Relaxed structures from a DFT study of these cases:
- tetrakis(dimethylamido)zirconium adsorbed on a full inhibitor layer of butanethiol (bound by BuSH → C4H9* + S* + ½ H2; 2.7 per nm²) on bare W(110)
- the reaction Zr(NMe2)4 → C8H23N4Zr* + H* (by C-H scission; Zr(NMe2)4 = tetrakis(dimethylamido)zirconium) at a full inhibitor layer of butanethiol (bound by BuSH → C4H9* + S* + ½ H2; 2.7 per nm²) on bare W(110)
- the reaction Zr(NMe2)4 → Zr(NMe2)3* + NMe2* (Zr(NMe2)4 = tetrakis(dimethylamido)zirconium) at a full inhibitor layer of butanethiol (bound by BuSH → C4H9* + S* + ½ H2; 2.7 per nm²) on bare W(110)
- the reaction [S]* + Zr(NMe2)4 → NMe2* + [S]Zr(NMe2)3* (Zr(NMe2)4 = tetrakis(dimethylamido)zirconium) at a full inhibitor layer of butanethiol (bound by BuSH → C4H9* + S* + ½ H2; 2.7 per nm²) on bare W(110)
- tetrakis(dimethylamido)zirconium adsorbed on a full inhibitor layer of butanethiol (bound by BuSH → C4H9* + S* + ½ H2; 2.7 per nm²), less one molecule per cell, on bare W(110)
- the reaction Zr(NMe2)4 → C8H23N4Zr* + H* (by C-H scission; Zr(NMe2)4 = tetrakis(dimethylamido)zirconium) at a full inhibitor layer of butanethiol (bound by BuSH → C4H9* + S* + ½ H2; 2.7 per nm²), less one molecule per cell, on bare W(110)

They can include metastable forms and reference structures, such as a clean host or a free molecule. Learned potentials proposed many of the starting structures, and made any amorphous part.

A slab (C24H60N4S4W84Zr), relaxed in r2SCAN+rVV10 with the first 42 atoms held:
177
Lattice="12.9382 0 0 -5.9863 11.47 0 0 0 30" pbc="T T F"
W 3.862 0.273 6
W 11.586 0.819 6
W 6.373 1.365 6
W 1.159 1.912 6
W 8.883 2.458 6
W 3.669 3.004 6
W -1.545 3.55 6
W 6.179 4.096 6
W 0.965 4.643 6
W 8.69 5.189 6
W 3.476 5.735 6
W -1.738 6.281 6
W 5.986 6.827 6
W 0.772 7.374 6
W 8.497 7.92 6
W 3.283 8.466 6
W -1.931 9.012 6
W 5.793 9.558 6
W 0.579 10.104 6
W -4.635 10.651 6
W 3.09 11.197 6
W 0 0 8.235
W 7.724 0.546 8.235
W 2.51 1.092 8.235
W 10.235 1.639 8.235
W 5.021 2.185 8.235
W -0.193 2.731 8.235
W 7.531 3.277 8.235
W 2.317 3.823 8.235
W 10.042 4.37 8.235
W 4.828 4.916 8.235
W -0.386 5.462 8.235
W 7.338 6.008 8.235
W 2.124 6.554 8.235
W -3.09 7.101 8.235
W 4.635 7.647 8.235
W -0.579 8.193 8.235
W 7.145 8.739 8.235
W 1.931 9.285 8.235
W -3.283 9.832 8.235
W 4.441 10.378 8.235
W -0.772 10.924 8.235
W -1.537 3.549 10.412
W 5.969 6.837 10.439
W 3.245 8.473 10.446
W 0.568 10.114 10.44
W 3.866 0.271 10.474
W 11.594 0.814 10.482
W 6.363 1.359 10.461
W 1.168 1.91 10.474
W 8.887 2.451 10.468
W 3.674 2.994 10.49
W 6.181 4.105 10.487
W 0.992 4.647 10.491
W 8.705 5.18 10.453
W 3.462 5.722 10.5
W -1.735 6.277 10.481
W 0.779 7.382 10.492
W 8.479 7.918 10.478
W -1.945 9.011 10.48
W 5.805 9.567 10.476
W -4.635 10.659 10.52
W 3.083 11.187 10.467
W 7.782 0.506 12.628
W -0.232 2.758 12.597
W 7.54 3.222 12.633
W 10.051 4.284 12.647
W 4.837 4.915 12.602
W -0.427 5.455 12.632
W 4.62 7.676 12.577
W -0.588 8.264 12.647
W 4.446 10.392 12.632
W -0.788 10.918 12.61
W 2.57 1.14 12.687
W 10.251 1.611 12.651
W 5.047 2.216 12.717
W 2.309 3.881 12.746
W 7.416 5.967 12.677
W -3.089 7.098 12.661
W 7.134 8.666 12.659
W 1.906 9.2 12.695
W -3.355 9.774 12.741
W 2.143 6.551 12.819
W -5.95 11.455 12.768
C 9.458 0.357 14.377
C 4.401 0.873 14.403
S 8.453 4.574 14.439
S -1.444 6.838 14.397
S 6.027 7.01 14.379
C -4.972 9.864 14.447
H 8.326 0.115 14.506
S 0.9 1.692 14.467
H 5.367 2.898 14.592
N 2.295 5.037 14.573
H 3.919 10.781 14.572
H 3.353 0.677 14.705
H -2.71 9.796 14.696
H -1.057 11.379 14.683
C 2.218 8.372 14.754
H 7.335 9.034 14.824
H -5.58 10.752 14.757
H 4.417 4.945 14.891
H 2.409 7.275 14.86
H 0.237 4.734 14.971
H 3.221 8.759 14.997
C 4.924 2.033 15.227
C -3.694 9.867 15.281
C 3.478 5.117 15.434
C 1.161 4.97 15.498
H 6.904 1.415 15.612
C 9.751 1.076 15.712
H 9.369 2.101 15.671
H 4.074 2.517 15.712
H 10.844 1.158 15.823
H -3.684 7.781 15.782
H 0.316 8.244 15.777
H 1.055 9.823 15.849
H -3.603 10.834 15.789
H -1.635 3.991 15.864
H 3.576 6.092 15.928
C 1.276 8.749 15.902
H 1.019 5.918 16.033
C 6.04 1.726 16.205
H 3.422 4.347 16.213
H 1.344 4.191 16.254
C -3.632 8.739 16.307
H 5.794 10.585 16.304
H 6.708 3.772 16.429
H -1.486 8.852 16.553
H 8.065 0.288 16.764
H 5.751 0.871 16.83
H 3.489 10.749 16.848
C 9.148 0.321 16.896
C -1.737 4.168 16.939
H -4.522 8.802 16.937
Zr 0.289 1.797 16.966
C 6.394 2.935 17.058
H -1.422 5.203 17.141
H 10.129 4.096 17.172
C -2.385 8.817 17.17
C 1.864 8.425 17.278
H 2.895 8.795 17.322
H 6.664 9.421 17.302
C 6.115 10.37 17.328
H 1.941 7.337 17.395
H 2.829 0.45 17.567
H 7.212 2.712 17.745
N -0.969 3.21 17.711
H 5.54 3.266 17.656
H -2.304 7.947 17.825
H -2.392 9.711 17.801
H 3.991 1.748 17.874
H 5.216 10.198 17.936
N 6.918 11.446 17.88
N 1.961 2.318 18.014
C 3.021 1.339 18.173
C 9.473 0.91 18.258
H 9.183 1.962 18.305
H 0.959 10.093 18.326
C 1.06 9.009 18.433
H 10.543 0.861 18.47
H 3.177 3.959 18.547
H 0.052 8.59 18.464
H 1.431 4.242 18.66
C 2.214 3.499 18.813
H 8.941 0.379 19.051
C -1.187 3.353 19.134
H 3.113 1.012 19.22
H -5.066 10.228 19.323
C -5.669 11.146 19.255
H 10.693 3.23 19.399
H 1.535 8.811 19.396
H -0.874 4.348 19.484
H 0.891 0.491 19.699
H -0.613 2.608 19.695
H 2.259 3.255 19.885
H 6.37 10.988 19.869

A slab (C24H60N4S4W84Zr), relaxed in r2SCAN+rVV10 with the first 42 atoms held:
177
Lattice="12.9382 0 0 -5.9863 11.47 0 0 0 30" pbc="T T F"
W 3.862 0.273 6
W 11.586 0.819 6
W 6.373 1.365 6
W 1.159 1.912 6
W 8.883 2.458 6
W 3.669 3.004 6
W -1.545 3.55 6
W 6.179 4.096 6
W 0.965 4.643 6
W 8.69 5.189 6
W 3.476 5.735 6
W -1.738 6.281 6
W 5.986 6.827 6
W 0.772 7.374 6
W 8.497 7.92 6
W 3.283 8.466 6
W -1.931 9.012 6
W 5.793 9.558 6
W 0.579 10.104 6
W -4.635 10.651 6
W 3.09 11.197 6
W 0 0 8.235
W 7.724 0.546 8.235
W 2.51 1.092 8.235
W 10.235 1.639 8.235
W 5.021 2.185 8.235
W -0.193 2.731 8.235
W 7.531 3.277 8.235
W 2.317 3.823 8.235
W 10.042 4.37 8.235
W 4.828 4.916 8.235
W -0.386 5.462 8.235
W 7.338 6.008 8.235
W 2.124 6.554 8.235
W -3.09 7.101 8.235
W 4.635 7.647 8.235
W -0.579 8.193 8.235
W 7.145 8.739 8.235
W 1.931 9.285 8.235
W -3.283 9.832 8.235
W 4.441 10.378 8.235
W -0.772 10.924 8.235
W -1.54 3.551 10.426
W 0.571 10.108 10.45
W 3.865 0.266 10.473
W 11.585 0.817 10.475
W 6.356 1.356 10.459
W 1.169 1.919 10.465
W 8.887 2.457 10.472
W 3.672 2.99 10.487
W 6.181 4.105 10.483
W 0.992 4.644 10.477
W 8.701 5.184 10.466
W 3.472 5.729 10.495
W -1.735 6.279 10.479
W 5.985 6.851 10.467
W 0.783 7.381 10.489
W 8.478 7.925 10.485
W 3.253 8.47 10.453
W -1.93 9.01 10.463
W 5.791 9.548 10.461
W -4.633 10.65 10.494
W 3.075 11.187 10.46
W 7.771 0.5 12.625
W -0.224 2.778 12.619
W 7.51 3.218 12.626
W 4.835 4.897 12.587
W -0.404 5.427 12.618
W -3.092 7.114 12.634
W 4.641 7.673 12.608
W -0.593 8.242 12.65
W 4.418 10.389 12.631
W -0.82 10.897 12.619
W 6.908 11.431 12.605
W 2.52 1.119 12.68
W 10.221 1.609 12.652
W 5.02 2.192 12.72
W 2.312 3.876 12.722
W 10.042 4.294 12.684
W 7.409 5.976 12.712
W 1.917 9.193 12.703
W -3.339 9.778 12.725
W 2.151 6.536 12.799
W 7.186 8.737 12.783
C 9.463 0.345 14.379
C 4.36 0.839 14.415
S 0.739 1.428 14.426
S -1.465 6.72 14.372
S 6.091 7.149 14.418
H 8.328 0.12 14.506
S 8.388 4.505 14.45
N 2.343 5.031 14.547
H 3.904 10.747 14.544
H 5.323 2.869 14.603
H 3.313 0.65 14.733
H -1.112 11.335 14.688
H 4.483 5.009 14.824
C 1.983 8.42 14.809
C -4.255 9.554 14.766
H 7.587 9.327 14.886
H 0.299 4.706 14.999
H 2.008 7.32 14.976
H -4.281 10.633 14.958
H 2.985 8.73 15.146
C 4.914 1.989 15.24
C 3.543 5.164 15.378
H 6.928 1.411 15.549
C 1.245 4.874 15.508
H -0.073 8.709 15.469
H 9.045 6.801 15.635
C 9.776 0.988 15.745
H -2.448 8.838 15.742
H 0.955 10.092 15.69
H 10.871 1.061 15.838
H 9.395 2.014 15.766
H 4.081 2.464 15.765
H -1.477 3.697 15.847
H 3.618 6.156 15.839
C 0.938 8.999 15.774
C -3.522 8.901 15.954
H 1.146 5.762 16.146
C 6.069 1.672 16.173
H 1.448 4.014 16.166
H 3.535 4.411 16.175
H 6.007 10.4 16.22
C 8.927 7.542 16.427
H 6.646 3.736 16.481
H 7.853 7.579 16.632
H 8.107 0.141 16.775
H 5.821 0.784 16.765
H -3.617 9.59 16.808
H 3.538 10.6 16.79
C 9.192 0.168 16.897
C -1.59 3.92 16.913
Zr 0.333 1.526 16.963
C 6.412 2.849 17.074
H 10.27 3.885 17.132
H -1.253 4.952 17.08
C 1.141 8.608 17.237
H 6.89 9.236 17.209
H 0.986 7.528 17.347
C 6.268 10.138 17.253
H 2.904 0.154 17.373
H -2.189 7.034 17.478
H 2.181 8.798 17.528
H 7.282 2.63 17.697
N -0.858 2.976 17.735
H 5.58 3.095 17.74
C -3.264 7.091 17.673
H 4.08 1.392 17.831
H 5.339 9.875 17.779
N 2.064 2.012 17.927
H -0.846 9.214 17.863
N 6.963 11.223 17.921
H 9.342 6.107 18.01
C 3.087 0.988 18.057
H 0.399 10.433 18.147
C 0.194 9.358 18.168
C 9.529 0.684 18.286
H 9.225 1.727 18.399
H 10.602 0.634 18.481
H 3.327 3.616 18.468
H -3.411 7.798 18.497
H 1.59 3.927 18.637
C 2.363 3.166 18.748
H 9.012 0.102 19.053
H 3.126 0.58 19.078
C -1.091 3.177 19.147
H 0.289 9.024 19.204
H -5.024 9.989 19.344
C -5.659 10.886 19.29
H 10.782 3.09 19.4
H -0.76 4.177 19.464
H -0.544 2.439 19.741
H 0.857 0.236 19.778
H 2.435 2.895 19.812
H 6.369 10.675 19.872

A slab (C16H36S4W84), relaxed in r2SCAN+rVV10 with the first 42 atoms held:
140
Lattice="12.9382 0 0 -5.9863 11.47 0 0 0 25" pbc="T T F"
W 3.862 0.273 6
W 11.586 0.819 6
W 6.373 1.365 6
W 1.159 1.912 6
W 8.883 2.458 6
W 3.669 3.004 6
W -1.545 3.55 6
W 6.179 4.096 6
W 0.965 4.643 6
W 8.69 5.189 6
W 3.476 5.735 6
W -1.738 6.281 6
W 5.986 6.827 6
W 0.772 7.374 6
W 8.497 7.92 6
W 3.283 8.466 6
W -1.931 9.012 6
W 5.793 9.558 6
W 0.579 10.104 6
W -4.635 10.651 6
W 3.09 11.197 6
W 0 0 8.235
W 7.724 0.546 8.235
W 2.51 1.092 8.235
W 10.235 1.639 8.235
W 5.021 2.185 8.235
W -0.193 2.731 8.235
W 7.531 3.277 8.235
W 2.317 3.823 8.235
W 10.042 4.37 8.235
W 4.828 4.916 8.235
W -0.386 5.462 8.235
W 7.338 6.008 8.235
W 2.124 6.554 8.235
W -3.09 7.101 8.235
W 4.635 7.647 8.235
W -0.579 8.193 8.235
W 7.145 8.739 8.235
W 1.931 9.285 8.235
W -3.283 9.832 8.235
W 4.441 10.378 8.235
W -0.772 10.924 8.235
W -1.552 3.566 10.422
W 3.876 0.26 10.461
W 11.589 0.825 10.486
W 6.36 1.355 10.466
W 1.159 1.907 10.457
W 8.892 2.464 10.482
W 3.665 2.982 10.493
W 6.182 4.105 10.497
W 0.993 4.63 10.457
W 8.697 5.194 10.485
W 3.476 5.728 10.485
W -1.74 6.274 10.469
W 5.979 6.843 10.488
W 0.777 7.369 10.49
W 8.476 7.932 10.467
W 3.271 8.477 10.469
W -1.913 9.007 10.467
W 5.789 9.564 10.457
W 0.581 10.103 10.458
W -4.632 10.658 10.492
W 3.08 11.195 10.468
W -0.001 0.039 12.64
W 7.777 0.497 12.642
W 10.236 1.642 12.645
W -0.254 2.785 12.617
W 7.514 3.205 12.62
W -0.352 5.433 12.631
W -3.124 7.151 12.606
W 4.684 7.7 12.621
W 4.447 10.385 12.641
W -0.803 10.884 12.621
W 2.578 1.066 12.668
W 5.04 2.174 12.739
W 2.305 3.864 12.658
W 10.05 4.348 12.729
W 4.747 4.868 12.655
W 7.385 6.028 12.732
W 2.067 6.546 12.683
W -0.626 8.215 12.664
W 7.196 8.778 12.702
W 1.933 9.196 12.68
W -3.356 9.808 12.714
C 9.499 0.372 14.381
C 4.336 0.828 14.411
S 0.967 1.754 14.368
S 8.34 4.495 14.44
S 5.561 6.318 14.402
S -1.68 6.391 14.359
H 8.38 0.18 14.584
C 2.08 8.028 14.639
H 3.936 10.786 14.579
H 3.285 0.636 14.727
H 5.492 2.739 14.675
H 2.062 6.892 14.744
C -4.563 9.563 14.679
H -1.148 11.309 14.666
H 7.394 8.994 14.761
H -4.886 10.561 14.996
H 3.064 8.274 15.054
H -0.005 8.399 15.203
C 4.919 1.934 15.279
H -2.693 8.67 15.431
H 11.013 1.436 15.514
C 9.955 1.17 15.62
C 1.01 8.552 15.605
H 9.394 2.109 15.657
H 4.107 2.509 15.73
H 1.118 9.643 15.677
H 6.736 0.94 15.791
H 8.404 7.009 15.773
C -3.675 8.972 15.807
C 5.918 1.444 16.32
C 8.614 7.787 16.515
H -3.484 9.773 16.532
H 6.968 3.317 16.601
C 9.762 0.4 16.927
H 5.42 0.68 16.929
H 0.839 6.875 16.933
H 7.64 8.1 16.91
H 4.32 10.92 16.867
H 8.701 0.143 17.04
C 1.071 7.944 17.002
C 6.455 2.561 17.199
H -2.508 6.857 17.24
H 2.097 8.016 17.381
C -3.464 7.214 17.631
H -0.912 8.606 17.565
H 5.646 3.055 17.742
H 7.163 2.173 17.934
H 11.308 1.421 18.048
C 0.108 8.638 17.955
C 10.241 1.203 18.129
H 8.978 6.37 18.115
H 0.38 9.69 18.082
H 9.715 2.158 18.193
H -3.254 7.964 18.398
H 0.1 8.171 18.941
H 10.077 0.663 19.063

A slab (C24H60N4S4W84Zr), relaxed in r2SCAN+rVV10 with the first 42 atoms held:
177
Lattice="12.9382 0 0 -5.9863 11.47 0 0 0 30" pbc="T T F"
W 3.862 0.273 6
W 11.586 0.819 6
W 6.373 1.365 6
W 1.159 1.912 6
W 8.883 2.458 6
W 3.669 3.004 6
W -1.545 3.55 6
W 6.179 4.096 6
W 0.965 4.643 6
W 8.69 5.189 6
W 3.476 5.735 6
W -1.738 6.281 6
W 5.986 6.827 6
W 0.772 7.374 6
W 8.497 7.92 6
W 3.283 8.466 6
W -1.931 9.012 6
W 5.793 9.558 6
W 0.579 10.104 6
W -4.635 10.651 6
W 3.09 11.197 6
W 0 0 8.235
W 7.724 0.546 8.235
W 2.51 1.092 8.235
W 10.235 1.639 8.235
W 5.021 2.185 8.235
W -0.193 2.731 8.235
W 7.531 3.277 8.235
W 2.317 3.823 8.235
W 10.042 4.37 8.235
W 4.828 4.916 8.235
W -0.386 5.462 8.235
W 7.338 6.008 8.235
W 2.124 6.554 8.235
W -3.09 7.101 8.235
W 4.635 7.647 8.235
W -0.579 8.193 8.235
W 7.145 8.739 8.235
W 1.931 9.285 8.235
W -3.283 9.832 8.235
W 4.441 10.378 8.235
W -0.772 10.924 8.235
W 3.886 0.258 10.443
W -1.547 3.561 10.426
W 0.585 10.106 10.445
W 11.592 0.83 10.477
W 6.373 1.367 10.471
W 1.166 1.915 10.467
W 8.885 2.46 10.479
W 3.684 3.024 10.5
W 6.181 4.107 10.511
W 0.972 4.637 10.465
W 8.688 5.19 10.477
W 3.466 5.717 10.528
W -1.749 6.281 10.482
W 5.963 6.819 10.475
W 0.773 7.364 10.489
W 8.479 7.923 10.468
W 3.273 8.474 10.452
W -1.939 9.011 10.474
W 5.799 9.577 10.46
W -4.636 10.661 10.481
W 3.097 11.196 10.467
W 7.822 0.495 12.608
W 2.575 1.1 12.564
W -0.243 2.805 12.607
W 10.002 4.341 12.647
W 4.684 7.7 12.626
W -0.606 8.259 12.64
W 7.177 8.753 12.589
W 4.479 10.37 12.63
W -0.755 10.909 12.63
W 0.047 0.04 12.727
W 10.269 1.642 12.68
W 5.099 2.096 12.725
W 7.5 3.221 12.66
W 2.329 3.769 12.746
W -0.429 5.458 12.655
W 7.365 6.036 12.734
W 2.068 6.623 12.678
W -3.114 7.126 12.662
W 1.929 9.211 12.656
W -3.304 9.86 12.718
W 4.722 4.883 12.786
C 9.483 0.346 14.35
S 1.127 1.874 14.35
S -1.458 6.817 14.398
C -5.022 9.968 14.361
N 3.403 4.326 14.507
S 8.376 4.546 14.501
S 5.647 6.408 14.475
H 8.391 0.216 14.618
H -2.765 10.058 14.643
H 3.944 10.814 14.648
H -0.768 10.981 14.627
C 5.103 0.65 14.673
H 10.681 2.203 14.685
C 2.209 8.197 14.704
H 7.342 9.081 14.726
H 2.356 9.322 14.66
H 7.228 10.815 14.669
H 1.96 5.838 14.803
H 4.85 2.848 14.861
H 3.215 7.892 15.01
H 4.09 0.724 15.08
C -3.766 10.094 15.212
C 10.087 1.414 15.261
H 6.938 1.634 15.371
C 4.109 3.433 15.406
C 2.693 5.252 15.371
H 11.821 0.288 15.743
H 9.29 2.007 15.718
H 5.65 8.833 15.742
H -3.733 11.096 15.651
C 6.097 1.061 15.786
H 0.798 6.972 15.845
H -3.678 8.043 15.788
H 0.402 8.652 15.77
H 3.431 2.746 15.935
H 3.371 5.927 15.903
C 1.247 7.968 15.868
H 1.2 10.689 15.931
H 4.686 4.019 16.128
H 2.093 4.69 16.102
C 11.047 0.838 16.289
H 10.262 4.701 16.275
C -3.643 9.023 16.28
H -1.499 9.089 16.381
H 5.588 1.746 16.472
H -0.787 2.675 16.608
Zr 7.273 6.125 16.635
C 0.64 11.351 16.599
C 5.726 8.935 16.827
H 10.503 0.097 16.886
H -4.506 9.09 16.95
H -0.206 10.759 16.957
C -2.351 9.142 17.06
H 6.322 9.834 17.051
C 11.684 1.878 17.193
C 1.933 8.168 17.218
H 2.42 9.149 17.227
H 4.71 9.128 17.202
C -2.625 5.175 17.253
H -1.727 5.811 17.265
H 2.744 7.437 17.322
H 8.284 0.977 17.488
N 9.122 5.944 17.55
N 6.284 7.755 17.453
H -2.305 10.092 17.601
C 7.494 0.282 17.785
H -0.484 1.429 17.824
H 10.938 2.332 17.847
H -2.25 8.333 17.782
N 6.34 4.799 17.884
H 8.007 3.523 18.041
H 10.461 4.395 18.013
H 4.481 5.777 18
H 4.404 4.022 18.237
H 1.982 10.884 18.246
H 6.441 2.75 18.315
C 5.004 4.923 18.432
H 0.471 7.08 18.391
C 0.978 8.049 18.397
H 0.206 8.821 18.356
C 7.018 3.666 18.478
H 6.901 0.771 18.559
C 9.218 6.428 18.92
C 6.103 7.87 18.892
H -2.719 6.832 19.122
H 8.506 7.227 19.126
H 5.044 8.04 19.135
H 6.668 8.723 19.301
H 6.428 6.97 19.412
H 1.499 8.149 19.352
H 5.036 5.053 19.524
H 7.133 3.788 19.567
H 9.054 5.619 19.649

A slab (C18H42NS3W84), relaxed in r2SCAN+rVV10 with the first 42 atoms held:
148
Lattice="12.9382 0 0 -5.9863 11.47 0 0 0 30" pbc="T T F"
W 3.862 0.273 6
W 11.586 0.819 6
W 6.373 1.365 6
W 1.159 1.912 6
W 8.883 2.458 6
W 3.669 3.004 6
W -1.545 3.55 6
W 6.179 4.096 6
W 0.965 4.643 6
W 8.69 5.189 6
W 3.476 5.735 6
W -1.738 6.281 6
W 5.986 6.827 6
W 0.772 7.374 6
W 8.497 7.92 6
W 3.283 8.466 6
W -1.931 9.012 6
W 5.793 9.558 6
W 0.579 10.104 6
W -4.635 10.651 6
W 3.09 11.197 6
W 0 0 8.235
W 7.724 0.546 8.235
W 2.51 1.092 8.235
W 10.235 1.639 8.235
W 5.021 2.185 8.235
W -0.193 2.731 8.235
W 7.531 3.277 8.235
W 2.317 3.823 8.235
W 10.042 4.37 8.235
W 4.828 4.916 8.235
W -0.386 5.462 8.235
W 7.338 6.008 8.235
W 2.124 6.554 8.235
W -3.09 7.101 8.235
W 4.635 7.647 8.235
W -0.579 8.193 8.235
W 7.145 8.739 8.235
W 1.931 9.285 8.235
W -3.283 9.832 8.235
W 4.441 10.378 8.235
W -0.772 10.924 8.235
W -1.554 3.564 10.447
W 8.699 5.194 10.447
W 3.271 8.477 10.441
W 0.576 10.099 10.447
W 3.882 0.26 10.453
W 11.592 0.833 10.479
W 6.37 1.362 10.475
W 1.172 1.917 10.477
W 8.886 2.459 10.473
W 3.69 3.025 10.52
W 6.187 4.095 10.491
W 0.988 4.636 10.451
W 3.473 5.717 10.528
W -1.748 6.283 10.469
W 5.97 6.812 10.48
W 0.769 7.365 10.49
W 8.475 7.933 10.466
W -1.937 9.005 10.487
W 5.798 9.579 10.473
W -4.638 10.658 10.498
W 3.097 11.203 10.467
W 7.808 0.498 12.613
W 2.579 1.092 12.592
W -0.194 2.762 12.603
W 7.545 3.285 12.6
W 10.019 4.372 12.635
W -0.339 5.443 12.626
W -3.152 7.115 12.645
W 4.63 7.725 12.622
W -0.635 8.229 12.646
W 7.128 8.739 12.616
W 1.913 9.243 12.626
W 4.457 10.4 12.632
W -0.775 10.895 12.635
W 0.05 0.029 12.739
W 10.268 1.682 12.706
W 5.105 2.093 12.729
W 7.365 5.973 12.654
W 2.049 6.621 12.686
W -3.32 9.819 12.745
W 2.36 3.792 12.789
W 4.77 4.929 12.802
C 9.473 0.381 14.378
S 1.18 1.912 14.387
S -1.889 6.011 14.364
S 5.839 6.595 14.4
C -5.112 9.942 14.422
N 3.515 4.37 14.533
H 8.382 0.235 14.637
H 10.601 2.313 14.62
H 2.237 9.299 14.638
H -0.861 10.969 14.625
C 5.033 0.641 14.664
C 2.118 8.169 14.659
H -2.859 9.852 14.742
H 3.959 10.871 14.691
H 7.225 10.855 14.712
H 7.16 9.132 14.798
H 5.029 2.948 14.856
H 2.067 5.857 14.913
H 3.106 7.895 15.043
H 4.017 0.728 15.065
C 10.039 1.506 15.233
C -3.857 9.93 15.294
H 6.895 1.562 15.359
C 4.244 3.471 15.41
C 2.821 5.273 15.441
H 0.232 8.615 15.592
H 9.219 2.092 15.656
H 0.614 6.922 15.661
H -4.058 7.841 15.708
C 1.064 7.915 15.744
H 11.852 0.541 15.826
C 6.024 1.039 15.778
H -3.758 10.889 15.813
H 3.589 2.736 15.894
H 3.519 5.945 15.951
H 1.077 10.644 16.023
H 4.773 4.052 16.177
H 2.27 4.688 16.191
C 11.036 1.092 16.304
C -3.875 8.762 16.275
H 5.542 1.758 16.445
H -0.873 2.996 16.373
H -1.746 8.465 16.401
C 0.511 11.347 16.642
H 8.205 8.898 16.942
H 10.541 0.393 16.989
H -0.361 10.792 17.007
C 11.583 2.294 17.059
C 1.656 8.081 17.145
C -2.592 8.636 17.07
H 2.14 9.062 17.215
H 2.46 7.348 17.266
H 8.227 0.89 17.471
H 10.781 2.829 17.575
H -2.39 9.542 17.65
C 7.343 0.348 17.818
H -0.617 1.993 17.803
H -2.634 7.795 17.764
H 0.123 6.96 18.186
H -0.109 8.704 18.245
C 0.645 7.916 18.269
H 1.695 10.985 18.437
H 6.774 1.028 18.457
H 1.13 7.947 19.247

A molecule (C6H18N3SZr, net moment 1 μB), relaxed in r2SCAN+rVV10:
29
C6H18N3SZr
S -1.806 0.8 -2.523
Zr -0.519 0.247 -0.752
C 2.561 0.466 -0.134
N 1.519 0.729 -1.096
C 2.042 1.34 -2.298
H 3.074 1.392 0.163
H 2.16 0.002 0.77
H 3.325 -0.208 -0.546
H 1.239 1.525 -3.008
H 2.796 0.693 -2.769
H 2.541 2.293 -2.067
C -2.312 2.138 1.096
N -1.168 1.258 1.004
C -0.497 1.116 2.272
H -2.802 2.222 0.129
H -2.006 3.14 1.43
H -3.034 1.764 1.836
H 0.364 0.448 2.194
H -0.136 2.085 2.644
H -1.172 0.708 3.038
C -1.452 -2.792 -1.073
N -0.648 -1.837 -0.346
C 0.08 -2.458 0.732
H -1.995 -2.296 -1.875
H -0.822 -3.584 -1.505
H -2.171 -3.288 -0.405
H 0.679 -1.728 1.281
H -0.6 -2.941 1.448
H 0.76 -3.237 0.359
